Relaxed structures from a DFT study of randomly placed Si atoms on Ti sites in TiSi (Pnma); 6.2 per 100 lattice sites, or 12% of the Ti sites

They can include metastable forms, forms that only their symmetry keeps from distorting, and reference structures, such as a clean host or a free molecule. Many lattices were held, and may come from another functional. Learned potentials proposed many of the starting structures, and made any amorphous part.

A periodic cell (108 Si and 84 Ti atoms), relaxed in PBEsol with the lattice free:
192
Lattice="-12.9833 -0.0514 0.0008 -0.0564 -14.4575 0.0406 -0.0006 -0.0422 15.0129" pbc="T T T"
Si -12.137 -6.37 0.148
Ti -11.795 -2.674 0.633
Ti -11.861 -13.577 0.67
Ti -5.366 -13.585 0.701
Ti -11.848 -10.047 0.687
Ti -5.352 -9.952 0.66
Si -3.526 -8.15 0.742
Ti -5.335 -6.346 0.684
Si -10.089 -4.579 0.733
Ti -5.314 -2.743 0.672
Si -9.98 -0.92 0.723
Si -10.014 -11.787 0.753
Si -3.536 -11.749 0.804
Si -10.146 -8.111 0.813
Si -3.497 -4.53 0.767
Si -3.481 -0.939 0.757
Si -0.089 -4.585 1.646
Si -6.788 -11.763 1.789
Si -0.324 -11.759 1.807
Ti -2.066 -9.887 1.849
Si -6.788 -8.163 1.791
Si -0.14 -8.069 1.839
Ti -2.067 -6.353 1.824
Si -6.77 -4.542 1.786
Si -6.752 -0.942 1.769
Si -0.251 -0.864 1.781
Ti -8.603 -13.584 1.875
Ti -2.126 -13.58 1.89
Ti -8.597 -9.962 1.866
Ti -8.566 -6.343 1.873
Ti -2.002 -2.762 1.907
Ti -8.581 -2.744 1.862
Ti -10.865 -11.779 3.136
Ti -4.379 -8.153 3.118
Ti -10.809 -4.559 3.128
Ti -4.42 -4.572 3.133
Si -12.534 -2.703 3.138
Ti -10.836 -0.9 3.134
Ti -4.446 -11.793 3.184
Si -6.205 -6.365 3.228
Si -6.181 -2.738 3.23
Ti -4.37 -0.912 3.16
Si -6.244 -13.588 3.25
Si -12.784 -10.048 3.322
Si -6.195 -9.952 3.252
Ti -10.972 -8.118 3.288
Si -12.808 -13.551 3.356
Si -12.862 -6.182 3.393
Si -2.81 -10.129 4.249
Si -9.459 -9.903 4.243
Si -2.846 -6.259 4.22
Si -9.447 -13.62 4.269
Si -2.891 -13.528 4.326
Ti -7.645 -11.758 4.342
Si -9.415 -6.34 4.264
Si -9.426 -2.751 4.293
Si -3.004 -2.755 4.27
Ti -7.607 -0.952 4.342
Ti -7.624 -8.155 4.401
Ti -1.141 -8.145 4.388
Ti -7.592 -4.546 4.359
Ti -1.115 -0.998 4.359
Si -0.925 -3.978 4.453
Si -0.88 -11.769 4.996
Si -3.461 -8.194 5.438
Si -9.943 -11.755 5.55
Ti -5.418 -13.603 5.642
Ti -5.326 -6.4 5.58
Ti -5.314 -2.765 5.621
Ti -11.827 -2.719 5.618
Ti -11.825 -10.025 5.72
Ti -5.367 -9.907 5.677
Si -12.188 -6.952 5.72
Si -10.083 -4.592 5.709
Si -10.006 -0.94 5.74
Si -3.488 -0.905 5.728
Ti -11.846 -13.509 5.782
Si -3.653 -11.786 5.798
Si -10.034 -8.135 5.78
Si -3.543 -4.586 5.759
Si -0.145 -4.698 6.638
Si -6.717 -4.631 6.743
Si -6.788 -0.986 6.732
Si -6.82 -11.735 6.757
Ti -8.584 -6.363 6.84
Ti -2.123 -6.435 6.791
Ti -2.07 -2.761 6.828
Si -0.272 -0.871 6.79
Ti -8.663 -13.582 6.879
Ti -2.085 -13.493 6.888
Ti -8.644 -9.97 6.891
Ti -2.287 -9.957 6.905
Si -6.772 -8.106 6.858
Ti -8.559 -2.801 6.854
Si -0.365 -8.416 7.06
Si -0.164 -11.588 7.198
Si -4.143 -7.857 7.596
Si -10.477 -11.868 7.765
Si -6.336 -13.592 8.099
Ti -4.434 -4.77 8.131
Ti -10.941 -4.676 8.126
Si -12.708 -2.816 8.143
Ti -4.37 -0.892 8.121
Ti -4.497 -11.825 8.199
Ti -10.978 -8.027 8.167
Si -6.067 -2.761 8.174
Ti -10.896 -1.04 8.152
Si -6.194 -9.959 8.266
Si -12.681 -13.628 8.372
Si -12.979 -6.317 8.404
Si -12.33 -10.085 8.843
Si -6.994 -5.872 8.791
Si -9.537 -2.852 9.232
Si -9.622 -13.626 9.314
Si -2.958 -13.565 9.295
Ti -7.762 -11.772 9.343
Si -9.764 -10.015 9.252
Si -3.147 -9.995 9.341
Si -9.419 -6.334 9.295
Si -2.377 -5.977 9.271
Si -3.061 -2.828 9.296
Ti -7.679 -1.026 9.319
Ti -7.812 -8.317 9.381
Ti -1.159 -0.98 9.357
Ti -1.227 -11.76 9.458
Ti -1.187 -8.244 9.502
Si -5.42 -7.446 9.483
Si -0.966 -4.06 9.727
Si -7.444 -3.85 9.793
Si -6.254 -13.758 10.398
Ti -11.858 -2.805 10.64
Ti -5.391 -9.967 10.722
Si -3.563 -8.076 10.721
Ti -11.858 -6.297 10.659
Si -3.892 -4.809 10.721
Ti -5.321 -2.743 10.695
Si -9.983 -1.029 10.746
Si -3.591 -0.887 10.71
Ti -11.878 -13.75 10.755
Si -4.437 -12.456 10.812
Si -10.202 -11.796 10.798
Si -10.044 -8.138 10.779
Si -10.035 -4.592 10.788
Si -12.397 -8.712 11.167
Si -2.593 -10.913 11.639
Si -6.813 -11.788 11.816
Si -0.18 -11.736 11.765
Si -6.798 -8.147 11.786
Ti -2.139 -2.779 11.831
Si -0.325 -0.963 11.792
Ti -8.629 -13.616 11.872
Ti -2.141 -13.567 11.901
Ti -8.648 -10.019 11.887
Ti -8.614 -6.365 11.935
Ti -2.143 -6.296 11.885
Si -6.642 -4.66 11.883
Si -0.277 -4.541 11.919
Ti -8.572 -2.82 11.906
Si -6.772 -1.024 11.864
Si -1.713 -8.823 12.15
Si -12.857 -6.627 12.953
Ti -10.899 -11.849 13.237
Ti -10.876 -8.18 13.224
Ti -4.367 -8.227 13.185
Ti -10.933 -4.651 13.198
Ti -4.37 -4.552 13.21
Ti -10.863 -0.995 13.151
Ti -4.377 -1.003 13.187
Si -12.747 -13.645 13.261
Si -6.239 -13.628 13.317
Ti -4.437 -11.771 13.254
Si -12.704 -9.97 13.299
Si -6.27 -9.963 13.271
Si -6.154 -6.434 13.304
Si -12.69 -2.774 13.278
Si -6.197 -2.806 13.315
Si -9.469 -13.636 14.297
Si -3.002 -13.614 14.328
Si -9.471 -9.997 14.333
Si -2.928 -10.003 14.309
Si -9.436 -6.391 14.314
Si -2.977 -6.372 14.301
Si -9.442 -2.81 14.308
Si -2.911 -2.774 14.305
Ti -7.654 -11.819 14.395
Ti -1.154 -11.815 14.412
Ti -7.666 -8.183 14.424
Ti -7.615 -4.612 14.41
Ti -1.109 -4.607 14.362
Ti -7.619 -0.972 14.388
Ti -1.123 -0.935 14.386
Ti -1.135 -8.144 14.499

A periodic cell (108 Si and 84 Ti atoms), relaxed in PBEsol with the lattice free:
192
Lattice="-12.927 -0.0164 0.0037 -0.0108 -10.9234 -10.011 -0.0162 -10.8894 9.9742" pbc="T T T"
Si -1.456 -10.1 -8.783
Si -0.092 -12.07 -8.245
Ti -8.553 -10.036 -8.158
Si -6.655 -11.782 -7.899
Si -3.249 -9.684 -7.309
Ti -10.832 -8.187 -6.869
Ti -4.381 -11.927 -6.762
Ti -10.78 -11.805 -6.845
Si -6.213 -13.72 -6.656
Si -12.59 -10.092 -6.746
Si -5.96 -9.869 -6.686
Si -0.67 -12.807 -6.056
Si -2.995 -13.709 -5.651
Si -9.372 -13.645 -5.749
Si -9.38 -9.983 -5.742
Si -9.426 -6.376 -5.725
Ti -7.611 -15.548 -5.586
Ti -1.201 -15.483 -5.56
Ti -7.574 -11.789 -5.562
Si -1.813 -10.788 -5.601
Ti -7.615 -8.186 -5.634
Ti -1.044 -8.237 -5.617
Si -2.887 -6.316 -5.568
Si -3.493 -8.487 -4.933
Si -11.702 -13.273 -4.665
Si -10.186 -15.389 -4.296
Ti -5.355 -13.586 -4.269
Si -9.854 -11.769 -4.251
Ti -11.755 -10.033 -4.321
Si -10.001 -8.189 -4.265
Ti -11.8 -6.374 -4.309
Ti -5.264 -6.436 -4.294
Si -3.694 -15.562 -4.248
Si -3.543 -11.797 -4.233
Ti -5.367 -10.039 -4.245
Si -0.376 -11.873 -3.274
Ti -8.643 -17.221 -3.191
Ti -2.036 -17.227 -3.229
Si -6.683 -15.476 -3.215
Si -0.211 -15.392 -3.249
Si -6.8 -8.16 -3.219
Si -0.267 -8.196 -3.205
Si -6.727 -4.662 -3.156
Si -0.353 -4.58 -3.174
Ti -8.554 -13.707 -3.133
Ti -2.186 -13.719 -3.078
Si -6.799 -11.809 -3.135
Ti -8.561 -9.951 -3.1
Ti -2.095 -9.995 -3.14
Ti -2.136 -6.484 -3.124
Ti -8.606 -6.368 -3.131
Si -3.937 -8.457 -2.602
Ti -10.888 -19.085 -1.866
Ti -10.862 -11.872 -1.902
Ti -10.9 -8.232 -1.855
Ti -10.855 -4.544 -1.887
Si -12.716 -17.282 -1.78
Si -6.133 -17.335 -1.814
Ti -10.876 -15.468 -1.82
Ti -4.394 -15.41 -1.773
Ti -4.417 -11.881 -1.813
Si -12.674 -10.068 -1.775
Ti -4.463 -4.481 -1.783
Si -12.687 -13.648 -1.716
Si -6.249 -13.64 -1.722
Si -6.123 -9.951 -1.74
Si -5.345 -6.948 -1.692
Si -12.75 -6.358 -1.672
Si -12.74 -2.8 -1.726
Si -6.397 -2.792 -1.694
Si -3.585 -17.842 -1.366
Si -7.239 -5.557 -0.856
Si -9.196 -2.61 -0.856
Si -3.018 -20.972 -0.803
Si -9.383 -20.943 -0.775
Si -9.479 -17.256 -0.754
Si -9.508 -6.452 -0.787
Ti -1.185 -19.172 -0.703
Ti -7.696 -18.988 -0.675
Ti -1.179 -15.409 -0.662
Si -9.422 -13.651 -0.736
Si -2.983 -13.633 -0.669
Si -9.474 -10.025 -0.728
Si -3.07 -9.98 -0.726
Ti -7.651 -8.21 -0.674
Si -2.928 -6.313 -0.721
Si -2.891 -2.768 -0.706
Ti -7.624 -15.494 -0.65
Ti -7.644 -11.797 -0.618
Ti -1.198 -11.812 -0.631
Ti -1.171 -8.245 -0.637
Ti -1.119 -0.902 -0.645
Si -7.32 -1.173 -0.032
Si -0.707 -4.553 0.133
Si -9.662 -4.483 0.42
Ti -5.372 -21.026 0.617
Ti -11.815 -20.906 0.609
Si -3.607 -19.166 0.638
Ti -11.823 -17.245 0.637
Ti -5.42 -17.225 0.612
Ti -11.839 -10.015 0.648
Ti -11.653 -2.831 0.566
Si -10.01 -19.101 0.674
Si -9.994 -15.46 0.73
Si -3.446 -15.523 0.744
Ti -11.826 -13.66 0.677
Ti -5.345 -13.663 0.68
Si -10.029 -11.839 0.713
Ti -5.359 -10.015 0.7
Si -10.029 -8.203 0.74
Ti -11.754 -6.29 0.718
Ti -5.384 -6.337 0.696
Ti -5.312 -2.674 0.726
Si -10.011 -0.896 0.711
Si -3.554 -11.809 0.755
Si -3.531 -8.142 0.759
Si -3.552 -4.532 0.757
Si -3.404 -0.944 0.832
Si -1.594 -17.322 0.89
Si -6.733 -19.114 1.717
Si -6.825 -8.207 1.741
Si -6.832 -4.471 1.668
Si -0.243 -19.063 1.849
Ti -8.59 -17.305 1.845
Si -6.791 -15.462 1.804
Si -0.38 -15.41 1.833
Ti -8.592 -13.634 1.845
Si -6.781 -11.822 1.778
Si -0.322 -11.8 1.768
Si -0.294 -8.143 1.777
Ti -8.628 -6.327 1.833
Ti -2.013 -6.259 1.829
Ti -2.14 -13.574 1.896
Ti -8.614 -10.023 1.851
Ti -2.128 -9.974 1.868
Ti -1.993 -2.878 1.856
Ti -8.542 -2.636 1.862
Si -3.444 -17.511 2.231
Si -12.782 -4.288 2.337
Si -10.383 -4.379 2.632
Ti -10.875 -15.452 3.116
Ti -10.868 -11.797 3.129
Si -6.298 -6.342 3.082
Si -6.133 -17.328 3.221
Ti -4.431 -15.395 3.203
Si -12.661 -13.6 3.241
Si -6.243 -13.627 3.246
Ti -4.422 -11.811 3.159
Si -12.704 -10.007 3.225
Si -6.244 -9.986 3.239
Ti -10.873 -8.244 3.161
Ti -4.432 -8.153 3.161
Ti -4.422 -4.582 3.189
Si -12.676 -17.233 3.285
Si -12.593 -6.389 3.317
Si -9.458 -13.645 4.23
Si -2.945 -6.351 4.211
Si -9.62 -6.299 4.234
Si -2.988 -13.625 4.298
Ti -7.654 -11.826 4.348
Si -9.442 -10.012 4.273
Si -3.012 -9.978 4.278
Ti -7.683 -8.137 4.342
Ti -7.623 -15.471 4.376
Ti -1.126 -15.373 4.41
Ti -1.19 -11.796 4.361
Ti -1.184 -8.186 4.354
Si -5.811 -6.477 5.38
Ti -11.84 -13.672 5.642
Ti -11.823 -9.989 5.621
Ti -5.383 -10.046 5.613
Si -10.025 -15.46 5.696
Ti -5.372 -13.658 5.667
Si -10.045 -11.842 5.71
Si -3.574 -11.826 5.723
Si -9.993 -8.184 5.724
Si -3.61 -8.093 5.709
Ti -11.819 -6.434 5.728
Si -3.552 -15.432 5.814
Ti -8.575 -13.661 6.705
Si -6.796 -11.844 6.739
Ti -2.131 -13.586 6.844
Si -0.289 -11.815 6.758
Ti -8.634 -10.026 6.806
Ti -2.127 -10.039 6.815
Si -6.838 -8.241 6.783
Si -0.335 -8.194 6.772
Si -4.648 -8.977 7.825
Ti -10.903 -11.832 8.126
Ti -4.459 -11.821 8.139
Si -12.632 -10.013 8.194
Si -6.727 -10.27 8.504

A periodic cell (108 Si and 84 Ti atoms), relaxed in PBEsol with the lattice free:
192
Lattice="6.4215 -10.943 0.0209 12.8241 7.2831 0.0532 0.0576 0.0058 15.0022" pbc="T T T"
Si 7.244 -2.648 0.189
Si 7.241 0.623 0.387
Ti 7.527 -9.998 0.733
Si 9.483 -8.272 0.719
Ti 7.587 -6.476 0.693
Si 2.92 -4.574 0.715
Si 2.961 -0.911 0.736
Ti 13.945 0.921 0.712
Si 9.186 2.581 0.707
Ti 13.936 4.535 0.703
Ti 13.934 -6.267 0.78
Si 9.247 -4.423 0.796
Ti 13.957 -2.74 0.793
Si 9.152 -0.874 0.772
Si 15.766 -4.573 0.874
Si 15.768 -0.848 0.896
Si 6.29 -4.547 1.747
Si 6.312 2.593 1.702
Si 6.112 -8.206 1.805
Ti 10.796 -6.396 1.817
Ti 4.351 -2.805 1.822
Ti 10.818 -2.646 1.848
Si 6.121 -0.95 1.76
Si 12.541 2.747 1.812
Si 12.51 6.369 1.821
Ti 4.378 -6.324 1.886
Si 12.5 -4.525 1.864
Ti 10.816 0.915 1.891
Ti 10.698 4.5 1.885
Ti 17.149 -2.73 2.004
Si 12.647 -0.874 2.076
Si 4.146 0.818 2.14
Ti 8.548 -8.223 3.133
Ti 2.111 -0.904 3.122
Si 6.719 -6.405 3.24
Ti 8.515 -4.598 3.223
Ti 8.523 -0.923 3.208
Ti 8.506 2.803 3.216
Ti 14.94 2.761 3.19
Si 6.711 -10.032 3.26
Si 13.016 -6.399 3.296
Ti 14.889 -4.576 3.27
Si 6.753 -2.76 3.267
Ti 14.907 -0.924 3.287
Si 6.828 0.902 3.34
Si 13.166 0.994 3.339
Si 13.113 4.564 3.268
Si 13.013 -2.778 3.413
Si 3.528 -2.731 4.242
Si 10.048 -6.34 4.272
Ti 5.314 -4.561 4.341
Si 10.092 -2.819 4.275
Ti 5.285 -0.88 4.276
Si 16.33 0.906 4.343
Si 9.919 0.959 4.269
Ti 5.279 2.637 4.281
Si 9.916 4.57 4.335
Ti 5.291 -8.213 4.373
Si 16.313 -2.755 4.386
Si 3.433 0.908 4.387
Ti 11.718 2.755 4.427
Ti 11.715 6.375 4.424
Ti 11.745 -0.816 4.458
Si 12.106 -4.646 4.831
Ti 7.56 -6.373 5.624
Si 9.435 -0.937 5.607
Ti 7.567 -10.041 5.669
Si 9.363 -8.151 5.745
Ti 13.969 -6.362 5.721
Si 2.949 -4.544 5.717
Ti 7.602 -2.715 5.679
Si 2.932 -0.95 5.726
Ti 7.602 0.894 5.7
Ti 13.98 0.923 5.748
Ti 13.952 4.533 5.688
Si 9.352 -4.554 5.798
Si 15.787 -4.576 5.838
Ti 13.959 -2.778 5.764
Si 15.756 -0.926 5.821
Si 9.358 2.738 5.793
Si 6.153 -4.511 6.748
Si 6.108 -0.924 6.684
Si 6.129 2.763 6.727
Si 6.14 -8.244 6.75
Ti 4.363 -2.741 6.831
Ti 4.326 0.934 6.831
Si 12.571 6.367 6.83
Ti 4.338 -6.376 6.85
Ti 10.81 -6.34 6.869
Ti 10.793 -2.75 6.927
Ti 17.179 -2.756 6.938
Si 12.591 -0.916 6.867
Ti 10.733 0.868 6.934
Si 12.537 2.714 6.854
Ti 10.763 4.55 6.931
Si 12.644 -4.546 7.062
Si 8.894 -1.085 7.889
Si 6.641 -6.38 8.034
Ti 2.118 -0.929 8.113
Si 6.708 0.9 8.051
Ti 8.493 -8.138 8.177
Ti 8.484 -4.648 8.238
Si 6.824 -2.67 8.223
Ti 14.95 -0.918 8.238
Ti 14.931 2.718 8.186
Ti 8.495 2.774 8.187
Si 6.749 -10.027 8.276
Si 13.153 -6.411 8.337
Ti 14.962 -4.558 8.269
Si 13.125 0.909 8.325
Si 13.136 4.526 8.296
Si 13.16 -2.7 8.384
Si 3.567 -2.787 9.216
Si 3.474 0.978 9.224
Si 9.983 -6.386 9.324
Ti 5.346 -4.6 9.341
Si 16.399 -2.734 9.35
Ti 5.311 -0.861 9.299
Si 9.783 0.877 9.306
Si 16.327 0.912 9.344
Ti 5.282 2.726 9.309
Ti 5.354 -8.151 9.364
Si 9.896 -2.803 9.369
Ti 11.713 -0.904 9.427
Ti 11.676 2.714 9.442
Si 9.922 4.549 9.364
Ti 11.748 6.34 9.366
Ti 11.764 -4.558 9.495
Si 7.285 -6.454 10.242
Si 7.245 0.967 10.266
Si 3.063 -0.918 10.492
Ti 7.63 -10.144 10.694
Ti 14.04 -6.267 10.71
Si 2.932 -4.548 10.73
Ti 7.585 -2.767 10.656
Ti 13.985 0.883 10.731
Ti 14.008 4.622 10.724
Si 9.277 -8.164 10.779
Ti 14.011 -2.767 10.76
Si 9.274 -0.888 10.838
Si 15.855 -0.93 10.833
Si 9.232 2.725 10.802
Si 9.313 -4.667 10.868
Si 15.961 -4.506 10.877
Si 6.293 2.724 11.598
Si 6.235 -4.61 11.736
Si 6.247 -0.821 11.67
Si 6.243 -8.249 11.792
Ti 4.36 -2.729 11.809
Si 12.563 -0.934 11.812
Ti 4.319 0.895 11.777
Ti 10.8 0.947 11.85
Si 12.632 2.766 11.834
Si 12.282 6.521 11.825
Ti 4.374 -6.338 11.862
Si 12.594 -4.59 11.912
Ti 10.785 -2.764 11.857
Ti 10.77 4.47 11.939
Ti 10.861 -6.437 11.986
Si 17.058 -2.492 12.444
Si 2.34 -1.102 12.639
Si 6.598 -2.685 13.016
Ti 8.496 -8.144 13.188
Si 13.515 -6.426 13.236
Si 6.594 1.051 13.175
Ti 14.925 2.651 13.211
Si 6.997 -10.21 13.308
Si 6.734 -6.341 13.294
Ti 8.463 -4.361 13.287
Ti 15.01 -4.411 13.253
Si 13.073 -2.745 13.311
Ti 8.448 -0.889 13.266
Ti 14.931 -0.904 13.277
Si 13.045 0.909 13.299
Si 8.983 2.092 13.278
Si 13.185 4.641 13.258
Si 3.296 0.797 14.106
Si 3.427 -2.739 14.236
Si 9.805 -6.256 14.29
Si 10.147 -2.581 14.33
Ti 5.283 -0.925 14.285
Si 10.59 0.438 14.312
Si 16.406 0.904 14.347
Si 9.804 4.537 14.328
Ti 5.36 -8.227 14.365
Ti 11.768 -4.652 14.43
Ti 5.34 -4.493 14.376
Ti 11.703 2.822 14.392
Ti 11.666 6.401 14.424
Si 11.851 -7.479 14.553
Si 16.317 -2.691 14.598
Si 12.322 -1.041 14.851
